Relaxed surfaces of MgAg2Cl4 (Fd-3m)

Miller indices refer to the conventional cell with roughly a = 10.9 Å. A slab's termination, or an adsorbate's site, needn't be the most stable one. Unless it was free, the lattice is the bulk crystal's, which may come from another functional.

A (111) slab (16 Ag, 32 Cl and 8 Mg atoms), relaxed in r2SCAN+rVV10 with the first 22 atoms held:
56
Lattice="7.7257 0 0 0 13.3813 0 0 0 27.016" pbc="T T F"
Cl 1.931 1.115 11.917
Cl 5.794 1.102 11.926
Cl 0.011 4.467 11.926
Cl 3.852 4.467 11.926
Cl 1.931 7.793 11.926
Cl 5.794 7.806 11.917
Cl 3.874 11.158 11.926
Cl 7.714 11.158 11.926
Ag 0 2.23 13.508
Ag 3.863 2.23 13.508
Ag 5.794 5.576 13.508
Ag 0 8.921 13.508
Ag 3.863 8.921 13.508
Ag 1.931 12.266 13.508
Cl 5.794 3.345 15.099
Cl 1.931 3.358 15.09
Cl 0.011 6.684 15.09
Cl 3.852 6.684 15.09
Cl 1.931 10.036 15.099
Cl 5.794 10.049 15.09
Cl 3.874 13.375 15.09
Cl 7.714 13.375 15.09
Cl 4.197 8.671 8.248
Cl 7.551 8.728 8.263
Cl 1.96 12.576 8.262
Cl 0.478 2.496 8.587
Cl 6.071 5.484 8.732
Cl 4.22 1.808 8.753
Ag 3.846 4.244 8.822
Cl 1.891 5.758 8.886
Cl 5.869 12.126 8.908
Ag 3.531 10.898 9.261
Ag 2.021 8.418 9.433
Ag 0.49 10.89 9.369
Mg 2.095 1.204 9.517
Mg 5.885 7.632 9.527
Ag 6.238 3.067 10.094
Mg 1.92 5.536 11.196
Mg 5.796 12.3 11.201
Mg 5.783 12.257 15.838
Mg 1.936 5.601 15.885
Ag 2.73 1.61 16.864
Ag 5.906 7.36 16.895
Mg 6.327 3.214 17.444
Mg 2.007 9.688 17.465
Ag 0.811 13.079 17.688
Cl 1.521 5.528 18.153
Ag 5.439 9.894 18.2
Cl 6.128 12.285 18.155
Cl 0.514 2.167 18.309
Cl 3.647 8.238 18.31
Cl 0.053 8.782 18.322
Cl 2.731 11.733 18.325
Cl 5.743 5.244 18.413
Cl 4.648 1.895 18.54
Ag 3.346 4.015 18.499

A (100) slab (8 Ag, 16 Cl and 4 Mg atoms), relaxed in r2SCAN+rVV10:
28
Lattice="7.7257 0 0 0 7.7257 0 0 0 25.3258" pbc="T T F"
Cl 0.2 3.551 6.947
Cl 3.663 3.551 6.947
Ag 5.794 4.002 7.987
Mg 1.931 3.682 8.427
Cl 1.931 5.725 9.745
Cl 1.931 1.781 9.932
Cl 5.794 1.756 9.903
Cl 5.794 5.709 10.004
Ag 0.011 7.632 10.026
Ag 3.851 7.632 10.026
Mg 5.794 3.681 11.261
Ag 1.931 5.658 12.536
Cl 0.021 3.728 12.561
Cl 3.842 3.728 12.561
Ag 1.931 1.795 12.79
Cl 0.021 7.59 12.765
Cl 3.842 7.59 12.765
Mg 5.794 7.544 14.065
Cl 5.794 1.847 15.322
Ag 0.011 3.769 15.299
Ag 3.851 3.769 15.299
Cl 1.931 5.643 15.394
Cl 5.794 5.619 15.423
Cl 1.931 1.862 15.581
Mg 1.931 7.544 16.898
Ag 5.794 0.139 17.339
Cl 0.2 7.414 18.379
Cl 3.663 7.414 18.379

A (111) slab (8 Ag, 16 Cl and 4 Mg atoms), relaxed in r2SCAN+rVV10 with the first 11 atoms held:
28
Lattice="7.7257 0 0 -3.8628 6.6906 0 0 0 26.2275" pbc="T T F"
Cl 1.931 3.345 11.945
Cl -1.931 3.358 11.936
Cl -3.852 6.684 11.936
Cl -0.011 6.684 11.936
Mg -1.931 5.576 12.72
Ag 5.794 1.115 13.508
Mg 1.931 3.345 14.297
Cl 0.011 2.237 15.08
Cl 3.852 2.237 15.08
Cl -1.931 5.576 15.071
Cl 1.931 5.562 15.08
Cl 1.931 0.899 8.484
Cl -0.187 4.568 8.484
Cl 4.05 4.568 8.484
Ag 1.931 3.345 8.639
Cl 5.794 1.115 9.019
Mg -1.931 5.576 9.604
Ag -0.011 2.224 10.342
Ag 3.874 2.224 10.342
Ag 1.931 5.588 10.342
Ag -1.931 3.383 16.898
Ag -3.83 6.672 16.898
Ag -0.033 6.672 16.898
Cl 5.794 1.115 18.072
Cl 1.931 1.075 18.436
Cl -0.035 4.481 18.436
Cl 3.898 4.481 18.436
Mg 1.931 3.345 18.469

A (210) slab (20 Ag, 40 Cl and 10 Mg atoms), relaxed in r2SCAN+rVV10 with the first 22 atoms held:
70
Lattice="10.9258 0 0 -5.4629 12.2154 0 0 0 26.6154" pbc="T T F"
Mg 4.097 6.718 11.475
Ag 0 4.886 12.086
Cl 2.739 4.897 12.083
Cl 8.186 4.875 12.09
Cl -0.008 10.997 12.097
Ag 2.731 10.994 12.086
Cl 5.471 10.99 12.075
Mg 6.829 3.054 12.697
Ag 0 1.222 13.308
Cl 2.739 1.211 13.311
Cl 8.186 1.232 13.304
Ag -2.731 7.329 13.308
Cl 0.008 7.333 13.318
Cl 5.455 7.326 13.297
Mg -1.366 11.605 13.918
Cl -0.008 3.668 14.54
Ag 2.731 3.665 14.529
Cl 5.471 3.661 14.519
Cl -2.723 9.783 14.526
Cl 2.723 9.762 14.533
Ag 5.463 9.772 14.529
Mg 1.366 7.94 15.14
Cl 2.176 6.845 6.631
Cl 0.11 3.237 7.035
Mg 1.404 5.043 7.857
Cl 7.98 4.474 8.104
Ag 3.616 8.002 8.231
Cl 5.32 10.042 8.379
Cl 3.215 3.702 8.518
Cl 0.542 10.102 8.487
Mg 9.529 2.782 8.773
Ag 5.696 3.908 8.893
Cl 8.035 0.999 8.991
Ag 2.935 10.668 8.98
Cl 2.689 0.058 9.502
Cl 0.089 6.047 9.602
Cl 5.427 6.563 9.581
Ag 5.367 0.055 9.672
Ag -2.691 6.387 9.774
Mg -4.128 10.513 10.161
Ag -0.006 8.612 10.572
Ag 2.556 2.408 10.776
Cl -0.132 2.516 10.776
Cl -2.708 8.71 10.837
Cl 5.386 2.37 10.991
Cl 2.714 8.55 10.958
Cl 2.697 6.073 15.639
Cl 5.515 0.124 15.656
Cl 5.457 12.112 15.762
Ag 5.438 6.141 15.913
Cl -2.713 6.279 15.851
Ag 8.266 0.017 16.022
Mg -1.404 4.341 16.332
Ag -3.686 8.523 16.773
Ag 5.382 2.475 16.957
Cl 2.633 2.144 17.115
Cl 8.243 2.525 17.063
Cl 0.497 8.419 17.237
Cl 4.71 8.678 17.217
Mg 1.447 0.193 17.632
Ag -0.262 10.997 17.908
Cl 5.184 4.737 18.098
Cl -0.001 4.977 18.138
Cl -2.698 10.504 18.165
Ag 2.736 5.423 18.305
Mg 2.636 8.93 18.4
Cl 2.188 11.243 18.533
Ag -0.143 2.68 18.803
Cl 0.093 0.426 19.51
Cl 2.549 7.326 20.014

A (211) slab (20 Ag, 40 Cl and 10 Mg atoms), relaxed in r2SCAN+rVV10 with the first 20 atoms held:
70
Lattice="7.7257 0 0 0 18.924 0 0 0 25.5511" pbc="T T F"
Cl 3.874 4.736 11.654
Cl 7.714 4.736 11.654
Ag 0 9.462 11.66
Ag 3.863 9.462 11.66
Cl 0.011 14.188 11.667
Cl 3.852 14.188 11.667
Cl 1.931 1.563 12.776
Cl 5.794 1.572 12.762
Ag 1.931 6.308 12.776
Cl 5.794 11.044 12.789
Cl 1.931 11.053 12.776
Mg 1.931 13.405 12.776
Ag 5.794 15.77 12.776
Mg 1.931 18.136 12.776
Ag 0 3.154 13.891
Ag 3.863 3.154 13.891
Cl 3.874 7.88 13.897
Cl 7.714 7.88 13.897
Cl 0.011 17.352 13.884
Cl 3.852 17.352 13.884
Cl 7.105 8.087 7.04
Cl 2.817 9.528 7.157
Cl 1.933 5.552 7.744
Cl 6.401 14.857 7.939
Cl 2.256 13.853 8.009
Mg 1.387 7.875 8.164
Ag 5.487 9.446 8.275
Mg 2.361 11.58 8.4
Cl 5.772 4.902 8.454
Cl 4.09 1.502 9.049
Ag 0.461 3.923 9.049
Cl 7.447 1.466 9.052
Ag 3.346 3.944 9.112
Ag 4.238 14.992 9.252
Cl 0.31 10.949 9.366
Ag 0.267 15.992 9.506
Cl 4.376 11.288 9.639
Ag 6.392 13.015 9.707
Ag 1.904 1.502 10.212
Cl 1.939 7.915 10.488
Cl 5.691 17.327 10.523
Cl 1.98 17.542 10.5
Mg 5.757 0.727 10.578
Mg 5.793 5.632 10.65
Cl 5.793 7.946 10.628
Cl 5.793 4.67 14.923
Mg 5.793 6.984 14.901
Mg 5.757 11.889 14.973
Cl 5.691 14.213 15.028
Cl 1.939 4.701 15.063
Cl 1.98 13.998 15.051
Ag 1.904 11.114 15.339
Ag 6.392 18.525 15.844
Cl 4.376 1.328 15.912
Ag 0.267 15.548 16.045
Cl 0.31 1.667 16.185
Ag 4.238 16.548 16.299
Ag 3.346 8.672 16.439
Ag 0.461 8.693 16.502
Cl 4.09 11.114 16.502
Cl 7.447 11.15 16.499
Cl 5.772 7.714 17.097
Mg 2.361 1.036 17.152
Ag 5.487 3.17 17.276
Mg 1.387 4.741 17.387
Cl 2.256 17.687 17.542
Cl 6.401 16.683 17.612
Cl 1.933 7.064 17.807
Cl 2.817 3.088 18.395
Cl 7.105 4.529 18.511

A (311) slab (32 Ag, 64 Cl and 16 Mg atoms), relaxed in r2SCAN+rVV10 with the first 38 atoms held:
112
Lattice="13.3813 0 0 4.4604 14.7936 0 0 0 27.577" pbc="T T F"
Mg 5.576 0.336 11.73
Mg 7.806 7.733 11.73
Ag 10.036 1.009 12.141
Ag 4.46 4.707 12.141
Ag 11.151 4.707 12.141
Ag 12.266 8.405 12.141
Ag 6.691 12.104 12.141
Ag 13.381 12.104 12.141
Mg 1.115 1.681 12.553
Mg 3.345 9.078 12.553
Cl 5.576 2.342 12.958
Cl 12.279 2.35 12.963
Cl 13.388 6.05 12.977
Cl 6.697 6.062 12.958
Cl 7.806 9.739 12.958
Cl 14.509 9.746 12.963
Cl 15.618 13.447 12.977
Cl 8.927 13.459 12.958
Ag 7.806 3.698 13.788
Ag 10.036 11.095 13.788
Cl 2.224 1.347 14.6
Cl 8.914 1.335 14.619
Cl 3.332 5.047 14.614
Cl 10.036 5.055 14.619
Cl 4.454 8.744 14.6
Cl 11.145 8.732 14.619
Cl 5.562 12.444 14.614
Cl 12.266 12.452 14.619
Mg 14.496 5.716 15.024
Mg 16.727 13.112 15.024
Ag 4.46 2.69 15.436
Ag 11.151 2.69 15.436
Ag 5.576 6.388 15.436
Ag 6.691 10.087 15.436
Ag 13.381 10.087 15.436
Ag 7.806 13.785 15.436
Mg 10.036 7.061 15.847
Mg 12.266 14.457 15.847
Cl 11.211 12.273 7.642
Cl 1.686 2.002 7.724
Cl 3.083 5.314 7.673
Cl 7.858 1.73 7.81
Cl 3.693 9.386 7.792
Cl 9.445 4.98 7.87
Cl 10.023 8.957 7.908
Cl 4.771 13.107 8.076
Ag 8.305 6.987 8.553
Ag 5.709 10.829 8.702
Ag 3.92 3.107 8.825
Ag 4.515 7.006 8.848
Ag 11.956 14.289 8.788
Ag 11.402 7.136 8.883
Ag 6.737 14.449 8.933
Mg 8.095 3.547 9.166
Ag 15.011 6.589 9.237
Mg 10.118 10.969 9.167
Mg 13.63 2.944 9.262
Mg 15.627 10.386 9.336
Cl 4.598 0.659 9.621
Cl 11.706 1.685 9.604
Cl 12.772 5.153 9.559
Cl 13.844 8.81 9.606
Cl 14.528 12.422 9.592
Cl 5.989 4.547 9.714
Cl 7.941 11.753 9.702
Cl 6.609 8.31 9.753
Ag 16.57 13.971 10.002
Cl 1.952 3.293 11.069
Cl 4.013 10.753 11.071
Cl 10.007 7.066 11.308
Cl 11.179 10.726 11.29
Cl 9.014 3.358 11.357
Cl 3.344 7.019 11.401
Cl 5.515 14.414 11.433
Cl 12.267 14.505 11.39
Cl 12.326 0.379 16.144
Cl 5.574 0.289 16.187
Cl 14.498 7.774 16.176
Cl 8.828 11.436 16.22
Cl 6.662 4.067 16.287
Cl 7.835 7.728 16.269
Cl 13.828 4.041 16.506
Cl 15.89 11.5 16.508
Ag 1.272 0.823 17.575
Cl 11.232 6.484 17.824
Cl 9.9 3.04 17.875
Cl 11.853 10.247 17.863
Cl 3.314 2.371 17.985
Cl 3.998 5.983 17.971
Cl 5.07 9.641 18.018
Cl 6.136 13.108 17.973
Cl 13.244 14.135 17.956
Mg 2.215 4.408 18.241
Ag 2.83 8.204 18.34
Mg 4.211 11.849 18.315
Mg 7.724 3.825 18.41
Mg 9.746 11.246 18.411
Ag 11.104 0.345 18.644
Ag 6.439 7.658 18.693
Ag 13.327 7.788 18.729
Ag 5.885 0.505 18.789
Ag 13.921 11.686 18.752
Ag 12.133 3.965 18.875
Ag 9.537 7.807 19.024
Cl 13.07 1.687 19.501
Cl 7.819 5.837 19.669
Cl 8.397 9.814 19.707
Cl 14.149 5.408 19.785
Cl 9.983 13.064 19.767
Cl 6.631 2.521 19.935
Cl 14.759 9.48 19.904
Cl 16.156 12.791 19.853
